Relaxed structures from a DFT study of the reaction GeH4(g) + H* → GeH3* + H2(g) (exchange with a surface group; the molecule's H atom bonds to the surface group's H atom, and the rest of the molecule stays on the surface) at a surface Al atom on H-covered AlN(0001)

They can include metastable forms and reference structures, such as a clean host or a free molecule. Learned potentials proposed many of the starting structures, and made any amorphous part.

A slab (Al48B3F9GeH22N48), relaxed in r2SCAN+rVV10 with the first 45 atoms held:
131
Lattice="10.7519 0 0 -5.3759 9.3114 0 0 0 27.5" pbc="T T F"
F 3.006 1.156 6
F 8.248 2.026 6
F -0.502 3.026 6
F -2.37 4.259 6
F 2.872 5.129 6
F 4.874 6.13 6
F 3.006 7.363 6
F -2.504 8.233 6
F -0.502 9.234 6
B 3.584 0 6.457
B -1.792 3.104 6.457
B 3.584 6.208 6.457
H 8.96 0 6.987
H 0.896 1.552 6.987
H 6.272 1.552 6.987
H 3.584 3.104 6.987
H 0.896 4.656 6.987
H 6.272 4.656 6.987
H -1.792 6.208 6.987
H -4.48 7.76 6.987
H 0.896 7.76 6.987
N 3.584 0 7.997
N 8.96 0 7.997
N 0.896 1.552 7.997
N 6.272 1.552 7.997
N -1.792 3.104 7.997
N 3.584 3.104 7.997
N 0.896 4.656 7.997
N 6.272 4.656 7.997
N -1.792 6.208 7.997
N 3.584 6.208 7.997
N -4.48 7.76 7.997
N 0.896 7.76 7.997
Al 1.792 0 8.585
Al 7.168 0 8.585
Al -0.896 1.552 8.585
Al 4.48 1.552 8.585
Al 1.792 3.104 8.585
Al 7.168 3.104 8.585
Al -0.896 4.656 8.585
Al 4.48 4.656 8.585
Al -3.584 6.208 8.585
Al 1.792 6.208 8.585
Al -0.896 7.76 8.585
Al 4.48 7.76 8.585
N 1.786 0 10.469
N 7.167 0 10.46
N -0.893 1.548 10.475
N 4.483 1.557 10.469
N 1.792 3.103 10.46
N 7.163 3.103 10.475
N -0.894 4.66 10.474
N 4.482 4.652 10.475
N -3.584 6.208 10.46
N 1.788 6.208 10.474
N -0.893 7.754 10.469
N 4.482 7.763 10.475
Al 3.584 0 11.079
Al 8.959 0 11.088
Al 0.898 1.55 11.091
Al 6.269 1.551 11.091
Al -1.792 3.104 11.088
Al 3.585 3.101 11.091
Al 0.897 4.655 11.088
Al 6.272 4.657 11.088
Al -1.791 6.211 11.091
Al 3.584 6.208 11.089
Al -4.478 7.761 11.091
Al 0.893 7.76 11.091
N 3.584 0 12.971
N 8.957 0 12.961
N 6.269 1.548 12.964
N 0.901 1.551 12.964
N -1.792 3.104 13.002
N 3.582 3.099 12.964
N 0.898 4.653 12.961
N 6.273 4.659 12.961
N -1.794 6.212 12.964
N 3.584 6.208 13.003
N -4.475 7.76 12.964
N 0.893 7.763 12.964
Al 1.788 0 13.589
Al 7.166 0 13.609
Al -0.879 1.527 13.573
Al 4.482 1.555 13.589
Al 1.793 3.102 13.609
Al 7.138 3.102 13.573
Al 4.493 4.628 13.574
Al -0.883 4.683 13.573
Al -3.583 6.209 13.609
Al 1.762 6.21 13.574
Al -0.894 7.756 13.589
Al 4.497 7.785 13.574
N 1.789 0.001 15.47
N 7.17 0 15.464
N 9.861 1.541 15.467
N 4.482 1.554 15.47
N 1.791 3.105 15.464
N 7.156 3.105 15.467
N 4.486 4.645 15.469
N -0.889 4.665 15.467
N 1.78 6.208 15.469
N 7.167 6.206 15.464
N -0.895 7.756 15.469
N 4.486 7.77 15.469
Al -1.792 3.104 15.732
Al 3.584 6.208 15.734
Al 3.584 0 15.931
Al 8.939 0 16.168
Al 6.276 1.535 16.156
Al 0.908 1.564 16.156
Al 3.567 3.096 16.158
Al 0.907 4.637 16.168
Al 6.283 4.674 16.168
Al -1.808 6.213 16.156
Al -4.465 7.749 16.158
Al 0.897 7.778 16.158
H 6.279 1.546 17.741
H 0.898 1.56 17.74
H 3.573 3.088 17.743
H -1.8 6.206 17.741
H -4.461 7.759 17.744
H 0.886 7.776 17.743
H -1.791 9.303 17.713
H 0.898 4.655 17.75
H 6.27 4.656 17.75
H 3.583 9.31 17.75
Ge 3.585 0.007 19.305
H 2.117 0.137 19.636
H 4.429 1.216 19.627
H -1.168 7.986 19.649

A slab (Al48B3F9GeH20N48), relaxed in r2SCAN+rVV10 with the first 45 atoms held:
129
Lattice="10.7519 0 0 -5.3759 9.3114 0 0 0 27.5" pbc="T T F"
F 3.006 1.156 6
F 8.248 2.026 6
F -0.502 3.026 6
F -2.37 4.259 6
F 2.872 5.129 6
F 4.874 6.13 6
F 3.006 7.363 6
F -2.504 8.233 6
F -0.502 9.234 6
B 3.584 0 6.457
B -1.792 3.104 6.457
B 3.584 6.208 6.457
H 8.96 0 6.987
H 0.896 1.552 6.987
H 6.272 1.552 6.987
H 3.584 3.104 6.987
H 0.896 4.656 6.987
H 6.272 4.656 6.987
H -1.792 6.208 6.987
H -4.48 7.76 6.987
H 0.896 7.76 6.987
N 3.584 0 7.997
N 8.96 0 7.997
N 0.896 1.552 7.997
N 6.272 1.552 7.997
N -1.792 3.104 7.997
N 3.584 3.104 7.997
N 0.896 4.656 7.997
N 6.272 4.656 7.997
N -1.792 6.208 7.997
N 3.584 6.208 7.997
N -4.48 7.76 7.997
N 0.896 7.76 7.997
Al 1.792 0 8.585
Al 7.168 0 8.585
Al -0.896 1.552 8.585
Al 4.48 1.552 8.585
Al 1.792 3.104 8.585
Al 7.168 3.104 8.585
Al -0.896 4.656 8.585
Al 4.48 4.656 8.585
Al -3.584 6.208 8.585
Al 1.792 6.208 8.585
Al -0.896 7.76 8.585
Al 4.48 7.76 8.585
N 7.17 -0.001 10.463
N 9.859 1.544 10.475
N 4.481 1.556 10.476
N 1.792 3.104 10.461
N 7.164 3.1 10.474
N 4.483 4.65 10.468
N -0.894 4.659 10.474
N -3.585 6.211 10.458
N 1.784 6.209 10.466
N -0.892 7.76 10.475
N 4.482 7.767 10.466
N -3.588 9.31 10.478
Al 3.584 0.001 11.093
Al 6.27 1.547 11.091
Al 0.896 1.552 11.089
Al -1.79 3.1 11.083
Al 3.585 3.106 11.09
Al 0.899 4.66 11.089
Al 6.273 4.657 11.082
Al -1.793 6.212 11.082
Al 3.583 6.212 11.075
Al 0.9 7.758 11.096
Al 6.263 7.759 11.095
Al 3.586 9.305 11.102
N 3.585 0.005 13.013
N 6.265 1.544 12.969
N 0.898 1.555 12.965
N -1.788 3.096 12.992
N 3.582 3.11 12.967
N 0.902 4.658 12.962
N 6.28 4.66 12.95
N -1.794 6.215 12.951
N 3.582 6.211 12.957
N 0.904 7.759 12.969
N 6.257 7.756 12.969
N 3.583 9.301 12.981
Al 9.871 1.52 13.581
Al 4.489 1.583 13.583
Al 1.789 3.109 13.597
Al 7.143 3.102 13.558
Al -0.886 4.682 13.553
Al 4.489 4.671 13.562
Al -3.584 6.213 13.598
Al 1.799 6.208 13.604
Al -0.875 7.735 13.577
Al 4.47 7.746 13.628
Al -3.62 9.304 13.575
Al 1.793 9.307 13.622
N 7.166 3.085 15.444
N -0.91 4.67 15.434
N 4.51 4.654 15.421
N -3.579 6.214 15.45
N 7.161 0.006 15.481
N -0.875 1.543 15.483
N 4.46 1.583 15.517
N 1.799 3.112 15.467
N 1.785 6.202 15.474
N 4.462 7.736 15.513
N -0.891 7.757 15.47
N -3.605 9.307 15.464
Al -1.788 3.103 15.729
Al -1.806 9.305 15.744
Al 3.572 3.173 16.043
Al 0.874 4.658 16.131
Al 6.3 4.666 16.106
Al 3.572 6.171 16.109
Al 6.29 1.54 16.18
Al 0.919 1.565 16.172
Al -1.816 6.209 16.16
Al 6.264 7.732 16.169
Al 0.912 7.76 16.166
Al 3.569 9.297 16.179
H 0.743 4.546 17.699
H 6.343 4.583 17.68
H -1.785 6.196 17.739
H 8.952 0.042 17.763
H 1.044 1.563 17.752
H 6.223 1.602 17.761
H 3.507 3.557 17.786
H -4.439 7.748 17.752
H 0.904 7.749 17.752
Ge 3.511 5.166 18.44
H 4.754 4.962 19.299
H 2.306 5.019 19.363
